Relaxed surfaces of AsP9Cd2Sn2In6 (C2)

Miller indices refer to the conventional cell with roughly a = 29.3 Å, b = 5.9 Å, c = 5.9 Å, beta = 90.0°. A slab's termination, or an adsorbate's site, needn't be the most stable one. Unless it was free, the lattice is the bulk crystal's, which may come from another functional.

A (40-1) slab (6 As, 12 Cd, 36 In, 54 P and 12 Sn atoms), relaxed in r2SCAN+rVV10 with the first 46 atoms held:
120
Lattice="5.9236 0 0 0 37.6003 0 0 0 28.1778" pbc="T T F"
Cd 1.433 17.254 11.558
Cd 4.394 36.054 11.558
As 2.925 15.109 11.789
As 5.886 33.909 11.789
Cd 1.433 12.963 12.02
Cd 4.394 31.763 12.02
P 2.978 10.953 12.266
P 0.016 29.753 12.266
In 1.496 8.889 12.461
In 4.458 27.689 12.461
P 2.951 6.818 12.729
P 5.913 25.618 12.729
In 1.488 4.737 12.911
In 4.45 23.538 12.911
P 2.987 2.69 13.197
P 0.026 21.49 13.197
In 1.485 0.628 13.399
In 4.446 19.428 13.399
P 0.005 17.363 13.669
P 2.967 36.164 13.669
Sn 4.454 15.322 13.876
Sn 1.492 34.122 13.876
P 5.9 13.263 14.089
P 2.938 32.063 14.089
Sn 4.454 11.203 14.301
Sn 1.492 30.004 14.301
P 0.005 9.162 14.509
P 2.967 27.962 14.509
In 4.446 7.097 14.779
In 1.485 25.898 14.779
P 0.026 5.036 14.981
P 2.987 23.836 14.981
In 4.45 2.988 15.266
In 1.488 21.788 15.266
P 5.913 0.907 15.449
P 2.951 19.708 15.449
In 1.496 17.636 15.717
In 4.458 36.436 15.717
P 2.978 15.573 15.912
P 0.016 34.373 15.912
Cd 1.433 13.563 16.157
Cd 4.394 32.363 16.157
As 2.925 11.417 16.389
As 5.886 30.217 16.389
Cd 1.433 9.271 16.62
Cd 4.394 28.072 16.62
P 3.247 14.768 7.548
P 0.054 33.678 7.522
As 5.027 0.988 7.61
P 3.128 10.557 7.92
P 0.101 29.382 7.927
Cd 4.674 35.824 7.955
Cd 2.113 16.96 8.199
P 3.261 6.417 8.329
In 1.943 12.776 8.339
In 4.799 31.544 8.306
P 0.142 25.16 8.384
In 1.906 8.548 8.754
P 5.889 20.909 8.806
In 4.821 27.306 8.763
P 3.26 1.955 8.975
In 2.066 4.369 9.074
Sn 4.12 19 9.085
In 4.776 23.137 9.216
Sn 1.219 0.337 9.261
P 5.874 17.118 9.493
P 2.713 35.902 9.526
Sn 1.411 33.759 9.624
Sn 4.545 14.989 9.687
P 5.919 12.859 9.917
P 2.88 31.722 9.913
In 4.425 10.804 10.115
In 1.433 29.591 10.107
P 0.001 8.705 10.39
P 2.923 27.528 10.396
In 4.473 6.619 10.607
In 1.441 25.413 10.596
P 0.099 4.511 10.754
P 2.868 23.31 10.865
In 1.347 21.178 11.001
In 4.512 2.484 11.188
P 0.005 0.462 11.426
P 2.972 19.255 11.357
P 2.967 7.263 16.752
P 0.011 26.071 16.821
In 1.551 5.241 16.99
In 4.309 24.148 17.177
P 5.829 22.016 17.313
P 3.061 3.214 17.423
In 1.511 1.107 17.571
In 4.402 19.913 17.582
P 5.885 17.798 17.782
P 2.963 36.621 17.788
In 4.395 15.735 18.07
In 1.464 34.522 18.063
P 5.842 13.603 18.265
P 2.957 32.467 18.261
Sn 1.583 30.337 18.491
Sn 4.373 11.567 18.554
P 5.675 9.424 18.652
P 2.912 28.207 18.684
Sn 4.181 7.389 18.916
In 1.814 22.188 18.962
In 5.028 3.356 19.104
Sn 1.158 26.326 19.093
P 0.298 5.771 19.203
In 1.859 18.02 19.415
P 2.927 24.417 19.372
In 4.868 36.778 19.424
P 0.299 1.308 19.849
P 3.104 20.166 19.794
In 4.905 32.55 19.839
In 1.838 13.782 19.872
Cd 5.075 28.366 19.979
Cd 1.713 9.502 20.223
P 3.063 15.944 20.251
P 0.166 34.768 20.258
As 2.065 6.737 20.568
P 0.285 30.558 20.63
P 3.016 11.648 20.656

A (100) slab (1 As, 2 Cd, 6 In, 9 P and 2 Sn atoms), relaxed in r2SCAN+rVV10:
20
Lattice="5.8975 0 0 0 5.9236 0 0 0 28.9318" pbc="T T F"
In 1.467 1.47 8.295
P 5.66 3.153 8.469
P 3.165 5.711 8.498
In 1.452 4.427 10.014
In 4.421 1.481 10.067
P 2.895 2.946 11.522
P 0.028 5.92 11.528
Cd 4.344 4.494 12.936
Sn 1.466 1.47 12.993
P 2.922 0.025 14.466
As 5.87 3.001 14.466
Sn 4.377 1.47 15.939
Cd 1.499 4.494 15.996
P 2.948 2.946 17.41
P 5.815 5.92 17.404
In 1.422 1.481 18.865
In 4.392 4.427 18.918
P 2.679 5.711 20.434
P 0.183 3.153 20.463
In 4.377 1.47 20.637

A (011) slab (5 As, 10 Cd, 30 In, 45 P and 10 Sn atoms), relaxed in r2SCAN+rVV10 with the first 20 atoms held:
100
Lattice="8.3588 0 0 -0.0382 29.3231 0 0 0 22.8568" pbc="T T F"
P 6.181 2.922 11.409
In 8.292 4.363 11.43
P 6.194 8.771 11.408
In 8.288 10.218 11.449
P 2.041 14.648 11.423
As 6.23 14.648 11.414
Sn 4.093 16.121 11.436
Cd 0.004 16.176 11.443
P 1.97 20.506 11.429
In 4.094 21.924 11.439
P 1.977 26.367 11.43
Cd 4.095 27.781 11.369
P 2.05 2.929 11.472
In 4.118 4.416 11.452
P 2.043 8.79 11.487
In 4.13 10.271 11.455
P 6.229 20.525 11.458
In 8.285 22.033 11.451
P 6.22 26.374 11.479
Sn 8.281 27.836 11.46
P 6.261 14.584 6.848
P 2.041 2.819 6.882
P 2.029 8.595 7.039
P 6.1 26.149 7.043
P 6.239 8.682 7.09
As 1.978 14.409 7.055
P 6.161 20.348 7.057
P 2.043 20.357 7.053
P 2.108 26.243 7.087
P 6.226 2.739 7.16
Cd 4.189 15.748 7.649
Cd 8.244 27.355 7.598
In 0.019 4.012 7.68
In 4.068 4 7.684
In 4.092 9.844 7.706
In -0.001 9.894 7.732
Sn 8.2 15.732 7.712
In 8.278 21.536 7.693
In 4.107 21.634 7.711
Sn 4.146 27.458 7.743
Cd 6.239 13.281 9.101
Cd 2.077 1.659 9.206
As 0.018 -0.001 9.31
P 4.107 0.055 9.331
Sn 6.222 1.447 9.331
In 6.215 7.33 9.264
In 2.036 7.38 9.31
P 4.168 11.761 9.344
P 8.269 17.627 9.328
In 2.033 19.068 9.273
In 6.169 19.096 9.303
P 8.281 23.467 9.318
In 2.01 24.935 9.289
In 6.203 24.951 9.323
P 4.107 5.886 9.36
P 8.323 5.884 9.37
P 8.314 11.771 9.415
Sn 2.068 13.166 9.354
P 4.111 17.588 9.377
P 4.108 23.482 9.422
As 4.203 0.044 13.507
Sn 1.999 1.434 13.534
P 4.135 5.877 13.547
P 8.28 5.88 13.498
P 8.298 11.765 13.487
P 4.074 17.575 13.505
P 4.088 23.472 13.471
P 8.252 29.317 13.522
In 2.028 7.327 13.617
In 6.207 7.371 13.592
P 4.071 11.763 13.563
Sn 6.183 13.148 13.564
P 8.293 17.618 13.555
In 2.026 19.092 13.605
In 6.16 19.051 13.584
P 8.275 23.473 13.575
In 2.001 24.948 13.592
In 6.18 24.933 13.616
Cd 6.322 1.645 13.677
Cd 2.005 13.321 13.662
In 4.183 3.954 15.187
In 8.24 4.028 15.206
In 4.137 9.838 15.194
In 8.258 9.888 15.168
Sn -0.013 15.708 15.16
Cd 4.095 15.719 15.224
In 8.275 21.533 15.192
In 4.097 21.62 15.176
Sn 4.047 27.408 15.173
Cd 8.297 27.438 15.225
P 2.007 2.715 15.712
P 6.263 14.444 15.723
P 2.003 8.655 15.808
P 6.158 20.33 15.814
P 2.034 20.354 15.841
P 6.121 26.245 15.813
P 6.214 8.602 15.851
P 2.045 26.168 15.858
P 6.233 2.807 15.994
As 1.975 14.501 16.096

A (510) slab (3 As, 6 Cd, 18 In, 27 P and 6 Sn atoms), relaxed in r2SCAN+rVV10 with the first 20 atoms held:
60
Lattice="5.8975 0 0 -0.0271 20.839 0 0 0 24.9213" pbc="T T F"
P 2.87 1.79 11.449
In 4.374 3.853 11.402
P 2.87 10.13 11.44
Cd 4.32 12.223 11.358
P 2.895 14.333 11.419
Sn 4.35 16.397 11.448
P 2.947 5.967 11.459
In 4.395 8.078 11.454
P 2.919 18.48 11.454
In 4.363 20.579 11.469
P 5.819 3.874 13.503
In 1.427 5.927 13.508
P 0.001 8.038 13.521
Sn 1.44 10.115 13.522
As 5.843 12.238 13.494
Cd 1.469 14.374 13.53
P 5.789 16.378 13.525
In 1.394 18.445 13.507
P 5.868 20.563 13.521
In 1.442 1.826 13.564
P 2.756 18.636 6.897
P 2.781 1.797 7.114
P 2.726 5.97 7.07
P 2.804 10.159 7.083
P 2.625 14.274 7.09
Cd 3.841 16.445 7.559
In 3.999 3.925 7.737
In 3.997 8.052 7.692
In 4.015 12.276 7.736
Sn 3.977 20.541 7.719
Cd 1.594 18.534 9.234
In 1.414 1.797 9.313
In 1.489 6.015 9.326
In 1.471 10.143 9.27
Sn 1.452 14.341 9.302
As 5.837 16.469 9.28
P 0.015 3.92 9.361
P 5.874 8.069 9.36
P 0.032 12.241 9.372
P 5.841 20.539 9.379
P 2.969 1.764 15.608
In 4.369 3.891 15.647
P 2.918 5.987 15.587
P 2.904 10.084 15.612
P 2.952 14.271 15.602
P 2.898 18.436 15.59
In 4.403 20.498 15.647
Cd 4.499 8.059 15.709
Sn 4.36 12.16 15.672
In 4.398 16.363 15.708
In 1.048 1.745 17.223
Sn 1.053 5.97 17.247
In 1.008 14.239 17.207
Cd 1 10.113 17.304
In 1.03 18.458 17.269
P 5.733 3.871 17.845
P 5.571 12.208 17.861
P 5.727 16.362 17.893
P 5.653 20.535 17.895
As 5.694 7.939 18.137

A (501) slab (5 As, 10 Cd, 30 In, 45 P and 10 Sn atoms), relaxed in r2SCAN+rVV10:
100
Lattice="5.9236 0 0 0 41.624 0 0 0 22.8508" pbc="T T F"
P 2.865 18.766 6.804
As 2.999 2.156 6.942
P 3.001 6.275 6.899
P 2.925 14.603 6.881
P 2.885 10.437 6.953
P 2.894 23.009 7
P 2.824 27.412 7.145
P 2.897 31.48 7.21
P 2.849 35.597 7.237
P 2.918 39.716 7.263
Cd 4.123 20.853 7.447
In 4.118 16.761 7.492
Cd 3.979 25.203 7.49
In 4.139 12.546 7.578
In 4.135 8.399 7.666
Sn 4.147 4.301 7.795
In 4.17 29.4 7.828
Sn 4.205 0.091 7.902
In 4.141 33.522 7.881
In 4.163 37.579 7.926
In 1.638 18.887 9.018
Cd 1.631 6.345 9.13
In 1.593 14.711 9.06
P 0.119 16.777 9.147
P 0.125 20.95 9.122
Sn 1.637 23.007 9.127
In 1.62 10.516 9.18
P 0.148 12.59 9.218
As 0.068 25.12 9.183
Cd 1.669 2.221 9.346
P 0.146 8.424 9.302
Sn 1.582 27.247 9.312
P 0.12 4.275 9.401
In 1.602 31.407 9.429
P 0.14 0.172 9.521
P 0.123 29.325 9.478
P 0.097 33.489 9.537
In 1.627 35.519 9.51
In 1.59 39.678 9.507
P 0.131 37.617 9.558
P 3.03 14.666 11.232
In 4.548 16.77 11.204
P 3.054 18.829 11.207
In 4.564 20.932 11.191
P 3.071 10.496 11.343
In 4.536 12.613 11.253
P 3.023 22.969 11.281
Cd 4.469 25.099 11.331
As 3.023 6.395 11.425
Sn 4.604 8.477 11.362
P 2.998 27.207 11.425
P 3.071 2.293 11.508
Sn 4.604 4.312 11.489
Cd 4.469 29.315 11.52
In 4.536 0.177 11.598
P 3.023 31.444 11.57
P 3.054 35.584 11.643
In 4.548 37.643 11.647
P 3.03 39.748 11.619
In 4.564 33.482 11.66
P 0.14 12.618 13.329
In 1.59 14.736 13.344
P 0.131 16.797 13.293
In 1.627 18.894 13.341
P 0.097 20.924 13.314
In 1.602 23.007 13.422
P 0.123 25.089 13.373
P 0.146 4.366 13.549
P 0.12 8.514 13.45
Cd 1.669 10.569 13.505
Sn 1.582 27.166 13.539
P 0.148 0.199 13.633
In 1.62 2.274 13.671
Cd 1.631 6.444 13.721
As 0.068 29.294 13.667
Sn 1.637 31.406 13.723
P 0.125 33.464 13.728
P 0.119 37.636 13.704
In 1.638 35.527 13.832
In 1.593 39.703 13.791
Sn 4.205 12.698 14.949
In 4.163 16.834 14.925
In 4.141 20.892 14.97
In 4.17 25.014 15.023
Sn 4.147 8.489 15.056
In 4.135 4.39 15.184
In 4.139 0.243 15.273
Cd 3.979 29.211 15.36
Cd 4.123 33.561 15.404
In 4.118 37.653 15.359
P 2.918 14.698 15.587
P 2.849 18.816 15.614
P 2.897 22.934 15.641
P 2.824 27.002 15.706
P 2.885 2.352 15.898
As 2.999 10.634 15.909
P 2.894 31.405 15.851
P 3.001 6.514 15.952
P 2.865 35.647 16.046
P 2.925 39.811 15.969

A (310) slab (3 As, 6 Cd, 18 In, 27 P and 6 Sn atoms), relaxed in r2SCAN+rVV10 with the first 30 atoms held:
60
Lattice="5.8975 0 0 -0.0271 17.1438 0 0 0 30.5739" pbc="T T F"
Cd 4.347 4.349 11.668
P -0.002 12.965 11.739
In 1.421 10.907 12.239
P 2.898 2.339 12.256
In 4.422 0.351 12.769
P 5.816 8.906 12.76
Cd 1.496 6.963 13.252
P 2.947 15.449 13.287
As 5.87 4.883 13.736
In 4.374 13.385 13.745
Sn 1.467 2.831 14.28
P 2.87 11.395 14.292
P 0.028 0.816 14.784
In 4.39 9.412 14.81
P 2.946 7.372 15.306
In 1.427 15.908 15.284
Sn 4.377 5.35 15.807
P 5.819 13.916 15.778
P 2.922 3.341 16.28
In 1.442 11.943 16.335
Cd 4.347 1.279 16.733
P -0.002 9.895 16.805
In 1.421 7.837 17.305
P 2.87 16.412 17.322
P 5.816 5.836 17.826
In 4.395 14.425 17.835
Cd 1.496 3.893 18.318
P 2.947 12.379 18.352
As 5.87 1.813 18.802
In 4.374 10.315 18.811
P 3.565 6.003 7.592
P 2.923 1.464 8.018
In 4.186 3.628 8.335
As 5.238 7.51 8.329
P 2.729 14.453 9.014
In 4.015 16.615 9.098
Sn 1.504 6.08 9.242
P 0.261 3.938 9.821
In 1.543 1.801 10.149
P 2.747 10.369 10.066
In 3.986 12.567 10.124
Sn 4.313 8.471 10.724
P -0.015 16.998 10.731
In 1.484 14.979 11.205
P 2.91 6.461 11.296
Sn 1.376 16.82 19.336
P 2.875 8.315 19.364
In 4.39 6.346 19.923
P 5.811 14.838 19.933
P 2.938 4.268 20.387
In 1.47 12.8 20.423
Sn 4.322 2.186 20.869
In 0.997 8.829 20.971
P 5.666 10.979 21.014
P 3.015 0.009 21.346
Cd 3.597 14.395 21.329
In 0.956 4.737 21.884
P 5.678 6.916 22.065
Cd 1.303 1.27 22.514
P 5.485 2.884 23.031

A (50-1) slab (5 As, 10 Cd, 30 In, 45 P and 10 Sn atoms), relaxed in r2SCAN+rVV10 with the first 20 atoms held:
100
Lattice="5.9236 0 0 0 41.5473 0 0 0 22.7784" pbc="T T F"
P 2.987 2.008 11.413
In 1.488 4.075 11.356
P 2.951 6.163 11.405
In 1.496 8.251 11.368
P 2.978 10.324 11.403
Cd 1.433 12.349 11.381
As 2.925 14.507 11.389
Cd 1.433 16.665 11.397
P 2.978 18.69 11.376
In 1.496 20.762 11.41
P 2.951 22.85 11.373
In 1.488 24.938 11.422
P 2.987 27.005 11.365
In 1.485 29.076 11.392
P 2.967 31.158 11.352
Sn 1.492 33.21 11.372
P 2.938 35.28 11.389
Sn 1.492 37.351 11.406
P 2.967 39.402 11.426
In 1.485 41.484 11.386
P 3.09 35.355 6.876
P 3.013 39.479 6.913
P 3.103 1.981 7.049
P 3.155 6.162 7.006
P 3.107 10.318 7.027
As 3.196 18.71 6.95
P 3.17 22.905 6.981
P 3.107 27.032 7.018
P 3.148 31.198 7.004
P 3.152 14.469 7.082
In 1.862 8.251 7.635
Cd 1.855 16.59 7.632
Cd 1.847 20.845 7.623
Sn 1.904 37.366 7.639
In 1.862 4.147 7.663
In 1.871 12.411 7.693
In 1.902 24.897 7.681
In 1.902 29.101 7.689
In 1.893 33.263 7.653
Sn 1.803 41.521 7.672
Sn 4.422 14.55 9.235
Sn 4.383 18.675 9.225
In 4.392 22.774 9.196
In 4.439 26.938 9.193
In 4.451 31.133 9.209
Cd 4.322 35.234 9.191
Cd 4.293 39.508 9.223
In 4.427 2.068 9.295
P 5.882 4.134 9.289
In 4.388 6.239 9.276
P 5.903 8.284 9.29
In 4.393 10.373 9.252
P 5.87 12.455 9.294
P 5.882 16.616 9.303
P 5.909 20.722 9.343
P 5.895 29.051 9.333
P 5.912 33.235 9.325
As 5.868 37.384 9.299
P 5.883 41.502 9.32
P 5.915 24.881 9.351
P 5.915 4.133 13.427
P 5.909 8.291 13.436
P 5.895 41.51 13.446
P 5.882 12.397 13.475
Sn 4.422 14.463 13.543
P 5.87 16.558 13.485
In 4.393 18.64 13.527
P 5.903 20.729 13.489
In 4.388 22.774 13.502
P 5.882 24.879 13.49
In 4.427 26.946 13.483
P 5.883 29.059 13.458
As 5.868 33.177 13.48
P 5.912 37.326 13.453
In 4.439 2.075 13.586
In 4.392 6.239 13.582
Sn 4.383 10.338 13.554
Cd 4.293 31.053 13.555
Cd 4.322 35.327 13.587
In 4.451 39.427 13.57
In 1.902 4.116 15.098
Cd 1.855 12.423 15.146
In 1.871 16.602 15.086
In 1.862 20.763 15.143
In 1.862 24.866 15.115
Sn 1.803 29.04 15.106
Sn 1.904 33.194 15.139
In 1.893 37.297 15.125
In 1.902 41.459 15.09
Cd 1.847 8.168 15.155
P 3.152 14.544 15.697
P 3.103 27.032 15.73
P 3.107 1.981 15.761
P 3.17 6.108 15.797
As 3.196 10.303 15.828
P 3.107 18.695 15.751
P 3.155 22.852 15.772
P 3.148 39.362 15.774
P 3.013 31.082 15.866
P 3.09 35.205 15.902

A (111) slab (3 As, 6 Cd, 18 In, 27 P and 6 Sn atoms), relaxed in r2SCAN+rVV10 with the first 20 atoms held:
60
Lattice="8.3588 0 0 2.0798 14.8124 0 0 0 26.214" pbc="T T F"
P 2.078 14.22 11.336
As 6.267 14.221 11.327
Sn 2.05 0.864 11.556
Cd 6.319 0.918 11.571
P 4.186 5.221 12.2
P 8.285 5.206 12.168
In 2.051 6.608 12.378
In 6.242 6.715 12.406
P 4.177 11.009 13.045
P 8.293 11.008 12.996
Cd 2.052 12.417 13.136
Sn 6.238 12.459 13.233
P 2.02 2.018 13.804
P 6.247 2.016 13.868
In 4.131 3.442 14.029
In 8.316 3.491 14.058
P 2.033 7.808 14.628
P 6.241 7.817 14.71
In 4.127 9.236 14.874
In 8.328 9.288 14.887
P 6.31 14.778 6.896
As 10.386 14.611 6.994
Cd 2.137 1.016 7.799
P 4.133 5.707 7.837
P 8.371 5.715 7.842
Sn 6.186 0.996 7.852
In 6.248 6.795 8.65
In 2.077 6.881 8.682
P 4.179 11.597 8.741
P 8.413 11.566 8.759
Cd 6.316 13.034 8.833
Sn 2.104 12.967 9.071
P 2.082 2.621 9.743
P 6.236 2.666 9.707
In 8.353 4.096 9.825
In 4.142 4.127 9.854
P 6.246 8.465 10.537
P 2.087 8.478 10.629
In 8.336 9.942 10.644
In 4.18 9.982 10.661
As 2.084 13.573 15.518
P 6.2 13.688 15.463
Sn 6.238 0.247 15.695
Cd 2.057 0.399 15.823
P 4.113 4.63 16.294
P 8.331 4.624 16.34
In 6.22 6.046 16.588
In 2.045 6.1 16.582
Cd 6.242 11.663 16.948
P 8.387 10.424 17.21
P 4.046 10.477 17.16
Sn 2.013 12.003 17.647
In 4.062 2.543 17.706
In 8.374 2.489 17.697
P 6.197 1.191 18.041
P 2.058 1.214 18.299
In 4.11 8.334 18.486
In 8.324 8.273 18.516
P 2.059 6.978 19
P 6.199 7.017 18.964

A (11-1) slab (3 As, 6 Cd, 18 In, 27 P and 6 Sn atoms), relaxed in r2SCAN+rVV10 with the first 20 atoms held:
60
Lattice="8.3588 0 0 -2.118 14.807 0 0 0 26.1456" pbc="T T F"
In 4.127 11.007 11.33
In -0.031 11.061 11.328
P 2.033 9.568 11.493
P 6.241 9.599 11.569
In 4.131 5.208 12.137
In -0.043 5.264 12.151
P 2.02 3.778 12.319
P 6.247 3.794 12.381
Cd 6.213 14.16 12.91
Sn 2.04 14.228 12.992
P -0.021 12.783 13.217
P 4.095 12.769 13.17
In 6.212 8.372 13.806
In 2.044 8.482 13.803
P -0.012 6.99 14.022
P 4.088 6.966 13.996
Sn 6.211 2.627 14.622
Cd 2.122 2.683 14.621
As -0.01 1.165 14.808
P 4.159 1.166 14.817
P 6.213 8.735 7.192
P 2.069 8.824 7.239
In -0.074 10.055 7.688
In 4.179 10.111 7.715
P 6.248 2.999 7.877
P 2.068 2.981 8.135
In -0.09 4.307 8.468
In 4.227 4.299 8.488
Sn 6.249 13.84 8.596
P -0.161 12.198 9.005
P 4.247 12.252 9.046
Cd 2.018 13.357 9.188
In 2.054 7.819 9.599
In 6.231 7.883 9.622
P -0.057 6.406 9.869
P 4.164 6.403 9.881
Cd 6.366 2.197 10.355
Sn 2.011 2.029 10.478
P -0.033 0.569 10.66
As 4.219 0.658 10.682
P 6.189 10.229 15.572
In -0.065 11.697 15.558
In 4.113 11.757 15.561
P 2.04 10.236 15.664
In -0.083 5.845 16.344
P 6.181 4.374 16.447
In 4.132 5.895 16.358
P 2.046 4.427 16.478
Cd 4.128 0.012 17.196
Sn 6.194 14.683 17.163
P -0.083 13.327 17.441
In 2.027 8.558 17.542
In 6.206 8.631 17.517
P 4.107 13.339 17.508
Sn 2.096 2.732 18.31
P -0.089 7.451 18.341
Cd 6.212 2.74 18.37
P 4.143 7.477 18.368
P 0.016 1.589 19.048
As 4.079 1.644 19.377

A (401) slab (3 As, 6 Cd, 18 In, 27 P and 6 Sn atoms), relaxed in r2SCAN+rVV10 with the first 22 atoms held:
60
Lattice="5.9236 0 0 2.9618 18.8341 0 0 0 27.8074" pbc="T T F"
Cd 4.394 18.743 11.435
P 5.929 1.995 11.781
In 1.496 4.053 11.953
P 5.949 6.119 12.24
In 1.488 8.204 12.392
P 5.913 10.248 12.698
In 7.408 12.31 12.864
P 5.939 14.383 13.151
Sn 7.415 16.425 13.342
As 5.886 18.509 13.581
Sn 4.454 1.76 13.819
P 2.978 3.802 14.01
In 4.446 5.875 14.297
P 2.951 7.937 14.463
In 4.45 9.981 14.77
P 2.987 12.066 14.921
In 4.458 14.131 15.209
P 2.967 16.19 15.381
Cd 4.394 18.276 15.726
P 5.9 1.526 15.876
Cd 1.433 3.611 16.026
P 5.929 5.696 16.372
P 5.845 2.387 7.451
P 3.444 16.71 7.614
P 5.771 6.597 7.888
In 1.174 0.275 7.996
In 1.109 4.453 8.25
P 5.801 10.786 8.418
As 5.271 15.297 8.408
In 7 8.613 8.772
Sn 7.157 12.924 8.888
Sn 7.353 16.792 9.232
P 3.147 0.158 9.51
In 4.518 2.253 9.638
P 3 4.284 9.901
In 4.489 6.347 10.096
P 3.021 8.414 10.375
In 4.446 10.542 10.573
P 2.943 12.552 10.823
Cd 4.491 14.624 10.953
P 2.905 16.627 11.317
In 1.513 7.709 16.524
P 6.025 9.83 16.819
In 7.486 11.928 17.04
P 5.959 13.961 17.286
In 7.466 16.033 17.515
P 5.979 18.106 17.727
Sn 4.465 1.337 17.98
As 2.9 3.427 18.24
Sn 4.535 5.451 18.455
In 4.184 9.897 18.482
P 3.104 7.58 18.573
In 4.069 13.817 18.922
P 2.758 11.698 19.346
In 4.084 17.906 19.337
P 2.806 15.787 19.747
Cd 0.936 3.19 19.983
Cd 1.42 6.67 20.064
P 5.666 0.995 20.151
P 5.539 5.259 20.752
